Relaxed structures from a DFT study of these cases:
- MoOCl4 adsorbed on a full inhibitor layer of acetylacetone (enol) (bound by Hacac + OH* → C5H7O2* + H2O; 3.6 per nm²), less one molecule per cell, on amorphous Al2O3 with 7.2 OH per nm²
- the reaction [C5H7O2]* + MoOCl4 → Cl* + [C5H7O2]MoOCl3* at a full inhibitor layer of acetylacetone (enol) (bound by Hacac + OH* → C5H7O2* + H2O; 3.6 per nm²) on amorphous Al2O3 with 7.2 OH per nm²
- the reaction O-H* + MoOCl4 → O-MoOCl3* + HCl at a full inhibitor layer of acetylacetone (enol) (bound by Hacac + OH* → C5H7O2* + H2O; 3.6 per nm²), less one molecule per cell, on amorphous Al2O3 with 7.2 OH per nm²
- the reaction O-H* + MoOCl4 → O-MoOCl3* + HCl at a full inhibitor layer of acetylacetone (enol) (bound by Hacac + OH* → C5H7O2* + H2O; 3.6 per nm²) on amorphous Al2O3 with 7.2 OH per nm²
- MoOCl4 adsorbed on a full inhibitor layer of acetylacetone (enol) (bound by Hacac + OH* → C5H7O2* + H2O; 3.6 per nm²) on amorphous Al2O3 with 7.2 OH per nm²

They can include metastable forms and reference structures, such as a clean host or a free molecule. Learned potentials proposed many of the starting structures, and made any amorphous part.

A slab (Al36C15Cl4H32MoO65), relaxed in r2SCAN+rVV10 with the first 52 atoms held:
153
Lattice="10.3634 0 0 -0.0736 10.699 0 0 0 30" pbc="T T F"
H 0.559 4.656 6
H 9.607 0.713 6.199
H 5.632 10.403 6.731
O 0.467 5.129 6.829
O 9.748 10.666 6.761
H 9.216 6.821 7.071
O 5.081 10.394 7.52
H 5.85 3.325 7.611
H 1.074 0.032 7.696
O 8.667 6.339 7.703
O 9.895 2.857 7.856
O 7.309 9.059 7.923
O 7.394 1.112 8.008
O 5.21 2.731 8.013
O 2.407 3.369 8.13
Al 9.449 4.684 8.081
Al 1.776 5.05 8.104
O 2.843 6.349 8.106
Al 8.641 10.293 8.097
O 1.708 0.529 8.281
Al 1.059 2.227 8.485
Al 5.694 1.061 8.626
O 7.882 4.029 8.639
O 9.609 8.793 8.656
Al 8.473 2.212 8.85
Al 5.698 9.097 8.78
Al 8.071 7.672 8.858
O 3.776 9.044 9.201
Al 3.864 3.176 9.336
O 0.419 4.942 9.326
O 9.387 0.712 9.424
Al 3.141 7.388 9.432
O 4.031 1.361 9.509
O 6.329 7.542 9.528
Al 2.936 10.63 9.5
O 5.972 10.427 9.972
Al 6.879 4.149 10.114
O 0.801 2.328 10.245
O 5.134 4.168 10.174
Al 10.305 8.272 10.16
O 1.593 7.613 10.329
O 9.011 7.104 10.36
O 7.605 2.534 10.503
O 2.728 4.054 10.619
Al 0.226 0.58 10.739
O 4.096 6.629 10.674
Al 0.954 4.024 10.781
O 1.936 10.629 10.955
O 7.274 5.504 11.122
Al 5.875 6.843 11.183
O 9.971 9.604 11.252
Al 4.009 4.947 11.604
Al 5.91 10.1 11.642
Al 8.879 5.951 11.728
O 10.051 4.595 11.924
Al 8.023 1.823 12.081
Al 2 7.27 12.066
O 9.707 1.246 12.245
O 6.448 8.448 12.224
O 4.395 10.46 12.511
O 6.844 0.6 12.566
O 2.503 5.663 12.555
O 5.22 5.995 12.612
O 0.287 7.43 12.645
O 4.567 3.518 12.693
Al 2.539 10.402 12.68
Al 10.086 9.119 12.894
O 2.733 8.547 13.054
O 7.72 3.161 13.153
O 2.368 1.352 13.387
O 8.654 5.947 13.583
O 0.831 10.225 13.592
Al 6.065 3.267 13.722
Al 0.296 1.191 13.804
Al 3.537 2.564 13.778
Al 9.659 4.357 13.788
Al 7.15 8.472 13.925
Al 5.384 0.198 14.003
O 0.393 2.956 14.016
O 8.905 8.55 14.054
Al 2.328 5.333 14.28
Al 5.197 6.108 14.313
O 5.077 1.861 14.45
Al 10.023 7.024 14.427
H 1.241 3.233 14.48
O 0.625 5.534 14.538
O 6.701 9.997 14.745
O 2.753 3.754 14.75
O 6.053 4.644 14.802
O 6.569 7.094 14.834
O 3.545 6.58 14.879
Al 2.911 8.292 14.877
O 4.009 9.792 15
O 9.398 1.035 15.204
O 1.084 8.09 15.195
Al 7.591 5.525 15.325
O 8.802 4.179 15.39
H 0.753 8.929 15.556
Al 7.772 0.273 15.866
O 7.368 2.031 15.911
H 4.19 9.984 15.932
Al 9.137 2.63 16.148
O 9.057 6.667 16.106
H 6.619 2.325 16.434
O 0.549 2.952 16.637
H 1.209 6.044 16.871
O 3.187 8.306 16.927
Cl 1.386 0.025 17.021
O 6.037 0.288 17.038
O 6.888 5.269 17.055
H 3.093 2.479 17.194
H 2.84 4.194 17.179
O 8.461 10.053 17.216
C 9.535 6.358 17.294
H 0.859 7.649 17.461
C 0.602 6.602 17.586
Cl 5.973 7.964 17.581
C 2.609 3.291 17.741
C 1.139 3.053 17.759
O 8.728 2.514 17.987
H 1.684 9.963 18.029
C 7.464 5.344 18.173
C 6.036 0.291 18.304
C 8.777 5.815 18.31
H 3.912 0.555 18.384
Mo 3.898 7.763 18.447
O 3.581 6.126 18.536
C 8.216 10.069 18.487
H 0.844 6.28 18.595
H 3.015 3.371 18.747
H 9.669 8.58 18.911
C 4.79 0.736 19.005
C 9.473 2.63 19.026
C 0.464 2.924 18.978
H 6.118 4.013 19.135
C 7.067 10.578 19.063
H 4.851 1.818 19.158
H 9.259 5.704 19.27
C 6.69 4.911 19.371
C 9.275 9.491 19.357
H 10.106 10.2 19.417
H 5.977 5.701 19.62
Cl 2.179 8.865 19.663
H 1.018 3.01 19.902
H 4.674 0.26 19.978
H 6.966 10.53 20.136
H 7.325 4.75 20.238
H 7.743 2.411 20.273
C 8.825 2.406 20.362
H 8.911 9.284 20.362
Cl 5.025 8.09 20.551
H 9.131 1.432 20.753
H 9.154 3.157 21.082

A slab (Al36C15Cl3H31MoO65), relaxed in r2SCAN+rVV10 with the first 52 atoms held:
151
Lattice="10.3634 0 0 -0.0736 10.699 0 0 0 30" pbc="T T F"
H 0.559 4.656 6
H 9.607 0.713 6.199
H 5.632 10.403 6.731
O 0.467 5.129 6.829
O 9.748 10.666 6.761
H 9.216 6.821 7.071
O 5.081 10.394 7.52
H 5.85 3.325 7.611
H 1.074 0.032 7.696
O 8.667 6.339 7.703
O 9.895 2.857 7.856
O 7.309 9.059 7.923
O 7.394 1.112 8.008
O 5.21 2.731 8.013
O 2.407 3.369 8.13
Al 9.449 4.684 8.081
Al 1.776 5.05 8.104
O 2.843 6.349 8.106
Al 8.641 10.293 8.097
O 1.708 0.529 8.281
Al 1.059 2.227 8.485
Al 5.694 1.061 8.626
O 7.882 4.029 8.639
O 9.609 8.793 8.656
Al 8.473 2.212 8.85
Al 5.698 9.097 8.78
Al 8.071 7.672 8.858
O 3.776 9.044 9.201
Al 3.864 3.176 9.336
O 0.419 4.942 9.326
O 9.387 0.712 9.424
Al 3.141 7.388 9.432
O 4.031 1.361 9.509
O 6.329 7.542 9.528
Al 2.936 10.63 9.5
O 5.972 10.427 9.972
Al 6.879 4.149 10.114
O 0.801 2.328 10.245
O 5.134 4.168 10.174
Al 10.305 8.272 10.16
O 1.593 7.613 10.329
O 9.011 7.104 10.36
O 7.605 2.534 10.503
O 2.728 4.054 10.619
Al 0.226 0.58 10.739
O 4.096 6.629 10.674
Al 0.954 4.024 10.781
O 1.936 10.629 10.955
O 7.274 5.504 11.122
Al 5.875 6.843 11.183
O 9.971 9.604 11.252
Al 4.009 4.947 11.604
Al 5.91 10.097 11.64
Al 8.879 5.951 11.73
O 10.055 4.596 11.927
Al 8.022 1.821 12.081
Al 1.996 7.271 12.072
O 9.708 1.242 12.244
O 6.447 8.445 12.221
O 4.393 10.458 12.506
O 6.844 0.596 12.566
O 2.502 5.664 12.557
O 5.218 5.992 12.613
O 0.279 7.429 12.642
O 4.561 3.514 12.693
Al 2.543 10.393 12.679
Al 10.068 9.115 12.886
O 2.727 8.548 13.066
O 7.715 3.156 13.153
O 2.361 1.337 13.393
O 8.658 5.942 13.587
O 0.815 10.212 13.611
Al 6.061 3.26 13.721
Al 0.289 1.188 13.805
Al 3.53 2.558 13.775
Al 9.671 4.364 13.792
Al 7.143 8.466 13.925
Al 5.383 0.196 14
O 0.393 2.955 14.01
O 8.897 8.548 14.051
Al 2.331 5.334 14.283
Al 5.199 6.102 14.315
O 5.07 1.857 14.449
Al 10.019 7.029 14.439
H 1.244 3.227 14.476
O 0.631 5.544 14.552
O 2.745 3.749 14.747
O 6.693 9.989 14.743
O 6.056 4.637 14.8
O 6.57 7.085 14.829
O 3.545 6.574 14.884
Al 2.912 8.286 14.903
O 4.014 9.798 15
O 9.39 1.012 15.184
O 1.065 8.129 15.196
H 0.745 9.047 15.219
Al 7.595 5.516 15.328
O 8.821 4.172 15.397
Al 7.769 0.26 15.866
O 7.37 2.023 15.895
H 4.249 9.94 15.93
Al 9.142 2.605 16.127
O 9.04 6.666 16.103
H 6.635 2.322 16.435
O 0.58 2.769 16.61
H 1.183 6.067 16.918
O 3.115 8.358 16.888
O 6.88 5.267 17.048
O 6.089 0.272 17.054
H 3.12 2.279 17.123
H 2.887 3.997 17.189
O 8.523 10.065 17.196
C 9.507 6.387 17.304
H 0.817 7.698 17.424
Cl 5.873 7.969 17.548
C 0.565 6.656 17.6
C 1.171 2.874 17.733
C 2.649 3.07 17.711
O 8.725 2.548 17.968
C 7.437 5.365 18.174
C 6.095 0.245 18.32
C 8.742 5.854 18.321
H 3.965 0.43 18.442
Mo 3.783 7.806 18.434
O 3.446 6.17 18.506
C 8.297 10.08 18.472
H 0.801 6.38 18.623
H 3.062 3.1 18.716
C 4.85 0.661 19.035
C 9.477 2.62 19.004
C 0.489 2.805 18.951
H 9.679 8.562 18.988
H 6.133 3.999 19.135
C 7.138 10.543 19.064
H 4.874 1.749 19.156
H 10.283 10.192 19.162
H 9.213 5.769 19.29
C 9.403 9.564 19.314
C 6.646 4.935 19.36
H 5.882 5.692 19.554
Cl 2.169 8.946 19.648
H 1.046 2.872 19.875
H 4.769 0.206 20.021
H 7.052 10.489 20.139
H 7.739 2.434 20.244
C 8.819 2.473 20.344
H 7.255 4.837 20.255
H 9.146 9.54 20.371
Cl 4.994 8.036 20.515
H 9.162 1.55 20.818
H 9.109 3.294 21.003

A slab (Al36C15H32O64), relaxed in r2SCAN+rVV10 with the first 52 atoms held:
147
Lattice="10.3634 0 0 -0.0736 10.699 0 0 0 30" pbc="T T F"
H 0.559 4.656 6
H 9.607 0.713 6.199
H 5.632 10.403 6.731
O 0.467 5.129 6.829
O 9.748 10.666 6.761
H 9.216 6.821 7.071
O 5.081 10.394 7.52
H 5.85 3.325 7.611
H 1.074 0.032 7.696
O 8.667 6.339 7.703
O 9.895 2.857 7.856
O 7.309 9.059 7.923
O 7.394 1.112 8.008
O 5.21 2.731 8.013
O 2.407 3.369 8.13
Al 9.449 4.684 8.081
Al 1.776 5.05 8.104
O 2.843 6.349 8.106
Al 8.641 10.293 8.097
O 1.708 0.529 8.281
Al 1.059 2.227 8.485
Al 5.694 1.061 8.626
O 7.882 4.029 8.639
O 9.609 8.793 8.656
Al 8.473 2.212 8.85
Al 5.698 9.097 8.78
Al 8.071 7.672 8.858
O 3.776 9.044 9.201
Al 3.864 3.176 9.336
O 0.419 4.942 9.326
O 9.387 0.712 9.424
Al 3.141 7.388 9.432
O 4.031 1.361 9.509
O 6.329 7.542 9.528
Al 2.936 10.63 9.5
O 5.972 10.427 9.972
Al 6.879 4.149 10.114
O 0.801 2.328 10.245
O 5.134 4.168 10.174
Al 10.305 8.272 10.16
O 1.593 7.613 10.329
O 9.011 7.104 10.36
O 7.605 2.534 10.503
O 2.728 4.054 10.619
Al 0.226 0.58 10.739
O 4.096 6.629 10.674
Al 0.954 4.024 10.781
O 1.936 10.629 10.955
O 7.274 5.504 11.122
Al 5.875 6.843 11.183
O 9.971 9.604 11.252
Al 4.009 4.947 11.604
Al 6.014 10.07 11.655
Al 8.979 6 11.754
Al 8.102 1.759 12.017
O 10.015 4.427 12.003
Al 1.852 7.231 12.06
O 7.614 0.058 12.223
O 9.847 1.296 12.239
O 6.277 8.364 12.184
O 2.464 5.62 12.539
O 0.137 7.073 12.458
O 5.219 5.907 12.605
O 4.523 10.561 12.584
Al 2.4 10.284 12.66
O 4.426 3.505 12.8
Al 9.263 10.008 12.883
O 2.708 8.488 13.033
O 7.487 2.824 13.222
O 2.259 1.297 13.448
O 0.73 10.146 13.486
O 8.545 5.882 13.591
Al 3.459 2.467 13.798
Al 5.938 3.246 13.784
Al 7.004 8.419 13.817
O 8.739 8.516 13.771
Al 0.356 1.167 13.864
Al 9.631 4.371 13.866
Al 2.209 5.324 14.23
Al 9.949 7.126 14.193
Al 5.092 0.074 14.263
Al 5.112 6.069 14.293
H 0.775 9.062 14.429
O 9.156 0.388 14.496
O 0.06 2.827 14.511
O 4.975 1.817 14.572
O 0.538 5.519 14.574
O 6.554 9.981 14.614
O 2.512 3.642 14.788
O 6.415 7.125 14.817
H 1.57 3.278 14.859
O 5.981 4.628 14.856
O 3.454 6.441 14.863
O 0.94 8.17 14.945
Al 2.766 8.181 14.925
O 3.735 9.831 15.073
Al 7.517 5.629 15.283
O 8.634 4.24 15.44
Al 7.918 0.022 15.697
O 8.983 6.804 15.959
H 3.875 9.684 16.033
Al 9.407 2.819 16.093
O 7.974 1.734 16.334
O 0.42 1.608 16.587
H 7.198 2.141 16.728
O 3.064 8.256 16.742
O 8.904 9.828 16.916
H 0.88 5.759 16.968
O 6.702 5.759 17.023
H 1.031 7.496 17.012
H 1.897 10.364 17.028
O 6.314 10.537 17.006
H 3.091 1.027 17.087
H 3.436 7.441 17.082
C 9.402 6.694 17.186
C 0.494 6.661 17.456
C 2.248 0.549 17.6
C 1.117 1.508 17.647
O 9.485 3.513 17.833
C 7.189 6.169 18.109
C 8.524 6.559 18.249
C 8.789 9.758 18.187
C 6.395 10.26 18.242
H 0.459 9.092 18.332
H 0.696 6.611 18.525
H 4.391 9.631 18.523
H 2.569 0.255 18.595
C 0.857 2.254 18.801
C 10.201 3.201 18.841
C 7.596 9.946 18.882
H 4.785 0.59 19.023
H 5.284 5.867 19.027
C 10.037 9.484 18.97
C 5.119 10.276 19.024
H 8.921 6.653 19.249
C 6.289 6.17 19.313
H 0.014 10.431 19.4
H 1.456 2.08 19.683
H 6.267 7.167 19.759
H 9.842 8.803 19.798
H 10.278 4.952 20.041
H 7.595 9.788 19.952
C 9.906 3.928 20.118
H 6.67 5.482 20.073
H 5.261 9.948 20.053
H 8.826 3.989 20.262
H 0.009 3.448 20.976

A slab (Al36C15Cl4H32MoO65), relaxed in r2SCAN+rVV10 with the first 52 atoms held:
153
Lattice="10.3634 0 0 -0.0736 10.699 0 0 0 30" pbc="T T F"
H 0.559 4.656 6
H 9.607 0.713 6.199
H 5.632 10.403 6.731
O 0.467 5.129 6.829
O 9.748 10.666 6.761
H 9.216 6.821 7.071
O 5.081 10.394 7.52
H 5.85 3.325 7.611
H 1.074 0.032 7.696
O 8.667 6.339 7.703
O 9.895 2.857 7.856
O 7.309 9.059 7.923
O 7.394 1.112 8.008
O 5.21 2.731 8.013
O 2.407 3.369 8.13
Al 9.449 4.684 8.081
Al 1.776 5.05 8.104
O 2.843 6.349 8.106
Al 8.641 10.293 8.097
O 1.708 0.529 8.281
Al 1.059 2.227 8.485
Al 5.694 1.061 8.626
O 7.882 4.029 8.639
O 9.609 8.793 8.656
Al 8.473 2.212 8.85
Al 5.698 9.097 8.78
Al 8.071 7.672 8.858
O 3.776 9.044 9.201
Al 3.864 3.176 9.336
O 0.419 4.942 9.326
O 9.387 0.712 9.424
Al 3.141 7.388 9.432
O 4.031 1.361 9.509
O 6.329 7.542 9.528
Al 2.936 10.63 9.5
O 5.972 10.427 9.972
Al 6.879 4.149 10.114
O 0.801 2.328 10.245
O 5.134 4.168 10.174
Al 10.305 8.272 10.16
O 1.593 7.613 10.329
O 9.011 7.104 10.36
O 7.605 2.534 10.503
O 2.728 4.054 10.619
Al 0.226 0.58 10.739
O 4.096 6.629 10.674
Al 0.954 4.024 10.781
O 1.936 10.629 10.955
O 7.274 5.504 11.122
Al 5.875 6.843 11.183
O 9.971 9.604 11.252
Al 4.009 4.947 11.604
Al 6.006 10.065 11.655
Al 8.976 6.006 11.763
Al 8.094 1.748 12.014
O 10.017 4.435 12.006
Al 1.841 7.227 12.06
O 9.84 1.282 12.244
O 6.269 8.37 12.209
O 7.601 0.045 12.251
O 2.446 5.614 12.525
O 0.125 7.098 12.468
O 5.219 5.914 12.597
O 4.503 10.549 12.573
Al 2.412 10.279 12.651
O 4.422 3.517 12.803
Al 9.277 10.001 12.872
O 2.708 8.48 13.022
O 7.463 2.771 13.238
O 2.264 1.302 13.427
O 0.74 10.145 13.476
O 8.549 5.896 13.599
Al 3.444 2.487 13.798
Al 5.93 3.234 13.804
O 8.718 8.544 13.803
Al 0.393 1.173 13.862
Al 9.649 4.383 13.879
Al 6.98 8.444 13.856
Al 2.208 5.321 14.222
Al 9.941 7.136 14.212
Al 5.026 0.095 14.255
Al 5.123 6.067 14.285
H 0.793 9.073 14.406
O 9.19 0.372 14.489
O 0.073 2.825 14.501
O 4.946 1.823 14.561
O 0.543 5.539 14.58
O 6.482 10.029 14.701
O 2.504 3.65 14.787
O 5.992 4.635 14.835
O 3.459 6.429 14.828
O 6.407 7.135 14.837
H 1.566 3.284 14.883
O 0.944 8.19 14.947
Al 2.772 8.164 14.905
O 3.672 9.864 15.067
Al 7.525 5.615 15.297
O 8.647 4.225 15.42
Al 7.906 0.132 15.577
O 8.987 6.818 15.982
H 3.803 9.679 16.027
Al 9.416 2.798 16.09
O 7.91 1.743 16.335
O 0.331 1.427 16.488
O 3.16 8.188 16.692
H 1.354 9.909 16.84
H 3.614 7.384 16.948
O 6.747 5.662 17.015
H 1.039 6.024 16.989
H 0.928 7.752 17.08
O 7.683 9.9 17.111
H 7.5 1.874 17.224
C 9.429 6.674 17.206
H 2.755 0.279 17.291
C 0.51 6.84 17.491
C 0.853 1.1 17.612
C 1.688 10.627 17.587
O 9.753 3.525 17.737
Cl 4.303 2.608 17.851
C 7.292 5.86 18.133
H 9.923 9.237 18.218
C 8.604 6.335 18.262
C 7.8 9.432 18.276
H 0.705 6.784 18.561
H 1.792 10.154 18.561
O 5.107 10.549 18.627
C 0.625 1.814 18.784
C 10.3 3.022 18.783
H 3.558 8.369 18.886
C 9.13 9.46 18.928
C 6.693 8.884 18.986
C 5.398 9.341 19.039
H 5.449 5.609 19.164
H 9.044 6.325 19.248
Cl 7.238 1.975 19.275
C 6.515 5.468 19.338
H 9.262 10.495 19.268
H 6.672 4.394 19.483
H 1.081 1.47 19.699
H 6.933 8.079 19.666
C 4.301 8.56 19.669
Mo 4.753 1.432 19.775
H 9.182 8.805 19.794
H 0.378 4.765 19.902
C 10.206 3.822 20.039
H 4.659 7.616 20.074
O 3.229 0.881 20.193
H 9.159 4.053 20.237
H 6.836 5.974 20.249
H 3.816 9.138 20.455
H 0.27 3.292 20.887
Cl 4.684 3.313 21.105
Cl 5.795 0.243 21.505

A slab (Al36C15Cl4H32MoO65), relaxed in r2SCAN+rVV10 with the first 52 atoms held:
153
Lattice="10.3634 0 0 -0.0736 10.699 0 0 0 30" pbc="T T F"
H 0.559 4.656 6
H 9.607 0.713 6.199
H 5.632 10.403 6.731
O 0.467 5.129 6.829
O 9.748 10.666 6.761
H 9.216 6.821 7.071
O 5.081 10.394 7.52
H 5.85 3.325 7.611
H 1.074 0.032 7.696
O 8.667 6.339 7.703
O 9.895 2.857 7.856
O 7.309 9.059 7.923
O 7.394 1.112 8.008
O 5.21 2.731 8.013
O 2.407 3.369 8.13
Al 9.449 4.684 8.081
Al 1.776 5.05 8.104
O 2.843 6.349 8.106
Al 8.641 10.293 8.097
O 1.708 0.529 8.281
Al 1.059 2.227 8.485
Al 5.694 1.061 8.626
O 7.882 4.029 8.639
O 9.609 8.793 8.656
Al 8.473 2.212 8.85
Al 5.698 9.097 8.78
Al 8.071 7.672 8.858
O 3.776 9.044 9.201
Al 3.864 3.176 9.336
O 0.419 4.942 9.326
O 9.387 0.712 9.424
Al 3.141 7.388 9.432
O 4.031 1.361 9.509
O 6.329 7.542 9.528
Al 2.936 10.63 9.5
O 5.972 10.427 9.972
Al 6.879 4.149 10.114
O 0.801 2.328 10.245
O 5.134 4.168 10.174
Al 10.305 8.272 10.16
O 1.593 7.613 10.329
O 9.011 7.104 10.36
O 7.605 2.534 10.503
O 2.728 4.054 10.619
Al 0.226 0.58 10.739
O 4.096 6.629 10.674
Al 0.954 4.024 10.781
O 1.936 10.629 10.955
O 7.274 5.504 11.122
Al 5.875 6.843 11.183
O 9.971 9.604 11.252
Al 4.009 4.947 11.604
Al 6.009 10.074 11.655
Al 8.983 5.989 11.778
Al 8.098 1.767 12.019
O 10.027 4.424 12.033
Al 1.838 7.233 12.063
O 9.844 1.318 12.215
O 6.264 8.377 12.206
O 7.597 0.063 12.259
O 2.446 5.624 12.529
O 0.115 7.099 12.465
O 5.217 5.921 12.6
Al 2.423 10.293 12.65
O 4.505 10.558 12.574
O 4.437 3.524 12.804
Al 9.29 9.995 12.872
O 2.715 8.485 13.02
O 7.48 2.812 13.233
O 2.266 1.327 13.401
O 0.76 10.165 13.455
O 8.537 5.875 13.626
Al 0.384 1.219 13.818
Al 3.437 2.513 13.797
Al 5.94 3.24 13.816
O 8.705 8.542 13.788
Al 6.968 8.444 13.854
Al 9.63 4.345 13.966
Al 2.177 5.328 14.224
Al 9.923 7.133 14.211
Al 5.021 0.112 14.254
Al 5.101 6.069 14.289
O 9.23 0.373 14.416
H 0.792 9.078 14.38
O 4.937 1.836 14.574
O 0.095 2.803 14.615
O 0.517 5.563 14.589
O 6.469 10.028 14.719
O 2.474 3.661 14.764
O 5.977 4.643 14.85
O 3.438 6.433 14.839
O 6.374 7.15 14.843
H 1.508 3.283 14.866
O 0.934 8.196 14.924
Al 2.758 8.171 14.903
O 3.639 9.895 15.056
Al 7.5 5.626 15.329
Al 7.952 0.157 15.481
O 8.624 4.252 15.518
O 8.9 6.868 15.992
H 3.732 9.751 16.021
O 7.792 1.762 16.168
Al 9.405 2.954 16.429
O 3.16 8.208 16.697
H 1.385 10.063 16.737
O -0.005 1.412 16.901
H 7.262 2.007 16.938
O 8.222 9.801 16.91
O 6.656 5.723 17.03
H 0.966 6.807 17.048
H 3.598 7.394 16.953
O 0.419 4.081 17.125
H 2.765 5.384 17.226
C 9.245 6.945 17.245
H 0.38 8.426 17.168
C 1.149 1.337 17.454
H 5.849 8.988 17.454
C 0.239 7.426 17.565
C 1.654 10.672 17.597
H 2.81 0.013 17.704
C 1.503 3.747 17.693
C 1.893 2.421 17.892
C 2.446 4.833 18.115
C 7.106 6.097 18.143
C 7.763 9.735 18.088
H 2.852 2.228 18.347
C 8.39 6.645 18.295
C 6.381 9.434 18.29
H 1.262 10.175 18.488
Cl 8.421 3.083 18.627
H 3.327 4.425 18.607
H 0.426 7.405 18.637
H 1.949 5.543 18.777
H 3.839 8.818 18.769
H 9.699 9.631 18.869
H 5.239 6.394 19.095
C 8.725 9.991 19.187
H 8.881 0.383 19.297
C 6.201 5.927 19.319
H 8.764 6.79 19.299
C 5.686 9.676 19.45
Cl 5.158 2.019 19.477
H 6.023 4.859 19.456
C 4.289 9.223 19.677
H 8.43 9.559 20.137
H 3.689 10.057 20.05
H 6.615 6.342 20.236
O 6.235 10.337 20.441
H 4.294 8.46 20.461
Mo 6.209 1.318 21.412
Cl 6.584 3.509 21.92
Cl 8.184 0.732 22.392
O 4.998 0.969 22.484

A slab (Al36C15Cl4H32MoO65), relaxed in r2SCAN+rVV10 with the first 52 atoms held:
153
Lattice="10.3634 0 0 -0.0736 10.699 0 0 0 30" pbc="T T F"
H 0.559 4.656 6
H 9.607 0.713 6.199
H 5.632 10.403 6.731
O 0.467 5.129 6.829
O 9.748 10.666 6.761
H 9.216 6.821 7.071
O 5.081 10.394 7.52
H 5.85 3.325 7.611
H 1.074 0.032 7.696
O 8.667 6.339 7.703
O 9.895 2.857 7.856
O 7.309 9.059 7.923
O 7.394 1.112 8.008
O 5.21 2.731 8.013
O 2.407 3.369 8.13
Al 9.449 4.684 8.081
Al 1.776 5.05 8.104
O 2.843 6.349 8.106
Al 8.641 10.293 8.097
O 1.708 0.529 8.281
Al 1.059 2.227 8.485
Al 5.694 1.061 8.626
O 7.882 4.029 8.639
O 9.609 8.793 8.656
Al 8.473 2.212 8.85
Al 5.698 9.097 8.78
Al 8.071 7.672 8.858
O 3.776 9.044 9.201
Al 3.864 3.176 9.336
O 0.419 4.942 9.326
O 9.387 0.712 9.424
Al 3.141 7.388 9.432
O 4.031 1.361 9.509
O 6.329 7.542 9.528
Al 2.936 10.63 9.5
O 5.972 10.427 9.972
Al 6.879 4.149 10.114
O 0.801 2.328 10.245
O 5.134 4.168 10.174
Al 10.305 8.272 10.16
O 1.593 7.613 10.329
O 9.011 7.104 10.36
O 7.605 2.534 10.503
O 2.728 4.054 10.619
Al 0.226 0.58 10.739
O 4.096 6.629 10.674
Al 0.954 4.024 10.781
O 1.936 10.629 10.955
O 7.274 5.504 11.122
Al 5.875 6.843 11.183
O 9.971 9.604 11.252
Al 4.009 4.947 11.604
Al 5.899 10.118 11.642
Al 8.887 5.954 11.726
O 10.025 4.575 11.918
Al 8.032 1.827 12.085
Al 1.992 7.266 12.071
O 9.722 1.275 12.221
O 6.417 8.443 12.192
O 2.489 5.65 12.546
O 4.399 10.49 12.511
O 6.855 0.605 12.566
O 5.222 5.986 12.614
O 0.259 7.401 12.614
O 4.559 3.533 12.718
Al 2.551 10.4 12.691
Al 10.104 9.111 12.896
O 2.714 8.541 13.06
O 7.731 3.162 13.185
O 2.36 1.377 13.377
O 8.615 5.928 13.59
O 0.84 10.24 13.57
Al 6.059 3.292 13.738
Al 0.34 1.218 13.76
Al 3.539 2.569 13.812
Al 9.579 4.314 13.79
Al 7.116 8.452 13.875
Al 5.403 0.209 14.029
O 0.379 2.975 14.03
O 8.871 8.544 14.004
Al 2.297 5.322 14.274
Al 5.16 6.113 14.324
Al 10.007 6.997 14.394
O 5.104 1.885 14.473
H 1.217 3.259 14.496
O 0.584 5.493 14.516
O 6.718 9.963 14.727
O 2.741 3.753 14.794
O 6.041 4.659 14.84
O 6.522 7.118 14.826
O 3.51 6.554 14.855
Al 2.877 8.307 14.929
O 3.997 9.893 14.943
O 9.378 1.069 15.06
O 0.992 8.084 15.125
Al 7.559 5.574 15.339
O 8.709 4.142 15.435
H 0.59 8.816 15.625
Al 7.987 10.678 15.777
H 4.112 9.876 15.909
O 7.392 1.651 16.145
O 9.073 6.67 16.066
Al 9.015 2.564 16.154
O 9.421 9.752 16.597
O 0.437 2.581 16.721
O 3.098 8.445 16.73
H 6.717 1.824 16.803
H 0.981 5.509 16.842
H 2.842 3.482 17.035
O 6.777 5.715 17.06
H 3.541 7.677 17.094
H 1.189 7.203 17.201
C 9.533 6.422 17.272
O 6.962 10.105 17.335
H 1.297 0.159 17.432
C 0.63 6.314 17.497
H 2.855 1.839 17.612
C 0.994 2.83 17.844
C 2.487 2.843 17.848
C 9.734 9.985 17.828
H 1.376 9.195 17.899
O 8.532 2.847 17.986
C 0.821 10.11 18.121
C 7.297 5.969 18.179
C 8.673 6.21 18.335
H 0.837 6.061 18.533
C 7.399 10.098 18.525
H 2.891 3.155 18.809
C 8.771 10.139 18.825
C 9.242 3.008 19.032
C 0.273 3.053 19.018
H 1.01 10.415 19.148
H 5.665 5.161 19.281
H 9.098 6.164 19.329
H 5.803 6.914 19.324
H 5.487 9.571 19.297
C 6.378 5.983 19.358
C 6.382 10.1 19.623
H 6.164 0.438 19.825
H 0.805 3.228 19.943
H 9.091 10.247 19.852
H 7.512 3.516 20.175
O 0.734 7.954 20.228
C 8.502 3.091 20.331
H 6.912 5.948 20.305
H 6.774 9.675 20.546
H 8.372 2.074 20.718
H 9.047 3.664 21.08
Mo 0.401 7.928 21.844
Cl 8.472 7.782 22.041
Cl 0.424 5.659 22.276
Cl 0.156 10.175 22.317
Cl 2.408 8.035 22.933
